Relaxed crystal structures

LiNb2O5 (P-1), relaxed in r2SCANh:
{"group": "P-1", "cell": {"a": 5.772, "b": 5.186, "c": 7.234, "alpha": 88.79, "beta": 107.28, "gamma": 63.84}, "sites": [["Nb", "1a", 0, 0, 0], ["Nb", "1b", 0, 0, 0.5], ["Nb", "2i", 0.2629, 0.3688, 0.2288], ["Li", "2i", 0.7076, 0.6443, 0.2641], ["O", "2i", 0.0231, 0.7876, 0.2583], ["O", "2i", 0.8348, 0.4273, 0.0429], ["O", "2i", 0.1641, 0.2391, 0.436], ["O", "2i", 0.648, 0.0036, 0.8577], ["O", "2i", 0.3897, 0.6726, 0.6565]]}

LiNb2O5 (P1), relaxed in r2SCANh:
{"group": "P1", "cell": {"a": 5.748, "b": 5.119, "c": 7.335, "alpha": 88.09, "beta": 108.35, "gamma": 64.09}, "sites": [["Nb", "1a", 0.017, 0.959, 0.015], ["Nb", "1a", 0.9687, 0.0149, 0.4987], ["Nb", "1a", 0.2134, 0.406, 0.2114], ["Nb", "1a", 0.7064, 0.6414, 0.762], ["Li", "1a", 0.6889, 0.6515, 0.279], ["Li", "1a", 0.2685, 0.3559, 0.7311], ["O", "1a", -0.038, 0.8146, 0.2563], ["O", "1a", 0.9512, 0.1773, 0.733], ["O", "1a", 0.8204, 0.4112, 0.0303], ["O", "1a", 0.1355, 0.5643, 0.9298], ["O", "1a", 0.1177, 0.2397, 0.4235], ["O", "1a", 0.8048, 0.7465, 0.556], ["O", "1a", 0.6202, -0.0057, 0.8469], ["O", "1a", 0.3365, 0.9886, 0.1361], ["O", "1a", 0.35, 0.6706, 0.6422], ["O", "1a", 0.5825, 0.3279, 0.3428]]}

Sr2Ti3O8 (C2/m), relaxed in r2SCANh:
{"group": "C2/m", "cell": {"a": 11.705, "b": 6.12, "c": 5.107, "beta": 110.09}, "sites": [["Sr", "4i", 0.2759, 0, 0.8317], ["Ti", "2a", 0, 0, 0], ["Ti", "4h", 0, 0.2652, 0.5], ["O", "4i", 0.0945, 0, 0.3993], ["O", "4i", 0.3991, 0, 0.5315], ["O", "8j", 0.0959, 0.2175, 0.8858]]}

Sr2Ti3O8 (Cmmm), relaxed in r2SCANh:
{"group": "Cmmm", "cell": {"a": 3.91, "b": 20.024, "c": 3.841}, "sites": [["Sr", "4j", 0, 0.4013, 0.5], ["Ti", "2a", 0, 0, 0], ["Ti", "4i", 0, 0.1939, 0], ["O", "2b", 0.5, 0, 0], ["O", "2d", 0, 0, 0.5], ["O", "4i", 0, 0.0976, 0], ["O", "4i", 0, 0.2954, 0], ["O", "4j", 0, 0.1852, 0.5]]}

Sr2Ti3O8 (Cmm2), relaxed in r2SCANh:
{"group": "Cmm2", "cell": {"a": 3.9, "b": 19.905, "c": 3.935}, "sites": [["Sr", "4e", 0, 0.4014, 0.5], ["Ti", "2a", 0, 0, 0.0009], ["Ti", "4e", 0, 0.1937, 0.0177], ["O", "2b", 0, 0.5, 0.971], ["O", "2a", 0, 0, 0.4684], ["O", "4e", 0, 0.0976, 0.9659], ["O", "4e", 0, 0.2956, 0.9737], ["O", "4e", 0, 0.1852, 0.4631]]}

Sr2Ti3O8 (C2/m), relaxed in HSEsol:
{"group": "C2/m", "cell": {"a": 11.606, "b": 6.073, "c": 5.069, "beta": 110.04}, "sites": [["Sr", "4i", 0.2757, 0, 0.832], ["Ti", "2a", 0, 0, 0], ["Ti", "4h", 0, 0.265, 0.5], ["O", "4i", 0.0943, 0, 0.3996], ["O", "4i", 0.3992, 0, 0.5327], ["O", "8j", 0.0963, 0.2174, 0.8861]]}

Sr2Ti3O8 (Cmm2), relaxed in HSEsol:
{"group": "Cmm2", "cell": {"a": 3.87, "b": 19.792, "c": 3.882}, "sites": [["Sr", "4e", 0, 0.4016, 0.5], ["Ti", "2a", 0, 0, -0.0012], ["Ti", "4e", 0, 0.1937, 0.0175], ["O", "2b", 0, 0.5, 0.9753], ["O", "2a", 0, 0, 0.4741], ["O", "4e", 0, 0.0975, 0.9704], ["O", "4e", 0, 0.2955, 0.977], ["O", "4e", 0, 0.1849, 0.4686]]}
